Relaxed structures: V2MoSeTe5

In V2MoSeTe5, every V atom was replaced by Ti or Mn. Each began in the structure of V2MoSeTe5, and the atoms and the lattice relaxed within its symmetry.

V2MoSeTe5 (Cm), spin-polarized, relaxed in rVV10:
{"group": "Cm", "cell": {"a": 6.244, "b": 10.781, "c": 7.074, "beta": 106.5}, "sites": [["Mo", "2a", 0.0163, 0.5, 0.9999], ["Se", "2a", 0.4178, 0.5, 0.2294], ["Te", "2a", 0.2534, 0.5, 0.725], ["Te", "4b", 0.251, 0.1678, 0.7418], ["Te", "4b", 0.4188, 0.1685, 0.2581], ["V", "4b", 0.4982, 0.3385, 0.0007]]}

Ti2MoSeTe5 (Cm), relaxed in rVV10:
{"group": "Cm", "cell": {"a": 6.373, "b": 11.049, "c": 7.118, "beta": 106.41}, "sites": [["Mo", "2a", 0.4879, 0, 0.0033], ["Se", "2a", 0.0917, 0, 0.7712], ["Te", "2a", 0.2542, 0, 0.277], ["Te", "4b", 0.0751, 0.3364, 0.7376], ["Te", "4b", 0.2467, 0.3359, 0.2628], ["Ti", "4b", 0.4996, 0.3371, 0.9961]]}

Mn2MoSeTe5 (Cm), spin-polarized, relaxed in rVV10 (doubtful):
{"group": "Cm", "cell": {"a": 6.125, "b": 10.887, "c": 7.064, "beta": 106.79}, "sites": [["Mn", "4b", 0.0095, 0.1456, 0.0014], ["Mo", "2a", 0.4693, 0, 0.9993], ["Se", "2a", 0.0719, 0, 0.7595], ["Te", "2a", 0.2492, 0, 0.2831], ["Te", "4b", 0.0867, 0.3242, 0.7586], ["Te", "4b", 0.2469, 0.3254, 0.2413]]}
